Relaxed structures: ZnSe/CdSe on Zn0.52Cd0.48Se(110)

Each layer is strained to the substrate's lattice, and an alloy is one quasirandom cell.

Bulk ZnSe, strained in its (110) plane (ZnSe), relaxed in r2SCAN+rVV10:
{"group": "Imm2", "cell": {"a": 3.889, "b": 4.152, "c": 5.872}, "sites": [["Se", "2a", 0, 0, 0.4953], ["Zn", "2b", 0, 0.5, 0.2547]]}

Bulk CdSe, strained in its (110) plane (CdSe), relaxed in r2SCAN+rVV10:
{"group": "Imm2", "cell": {"a": 4.152, "b": 4.521, "c": 5.872}, "sites": [["Cd", "2b", 0, 0.5, 0.0106], ["Se", "2a", 0, 0, 0.2394]]}

A superlattice of the two layers (8 Cd, 16 Se and 8 Zn atoms), relaxed in r2SCAN:
32
Lattice="4.1521 0 0 0 5.872 0 0 0 33.6408" pbc="T T T"
Zn 0 0.014 0.978
Se 2.076 4.521 1.006
Se 0 1.562 2.894
Zn 2.076 2.968 2.914
Zn 0 0.033 4.844
Se 2.076 4.489 4.86
Se 0 1.547 6.797
Zn 2.076 2.962 6.802
Zn 0 0.023 8.745
Se 2.076 4.48 8.755
Se 0 1.549 10.691
Zn 2.076 2.965 10.71
Zn 0 0.03 12.638
Se 2.076 4.494 12.662
Se 0 1.58 14.55
Zn 2.076 2.946 14.58
Se 2.076 4.261 16.643
Cd 0 0.006 16.678
Se 0 1.341 18.949
Cd 2.076 2.942 18.93
Cd 0 0.007 21.214
Se 2.076 4.284 21.198
Se 0 1.355 23.473
Cd 2.076 2.949 23.466
Cd 0 0.013 25.736
Se 2.076 4.291 25.728
Se 0 1.349 28.003
Cd 2.076 2.944 27.987
Cd 0 0.007 30.271
Se 2.076 4.279 30.251
Cd 2.076 2.945 32.522
Se 0 1.328 32.556
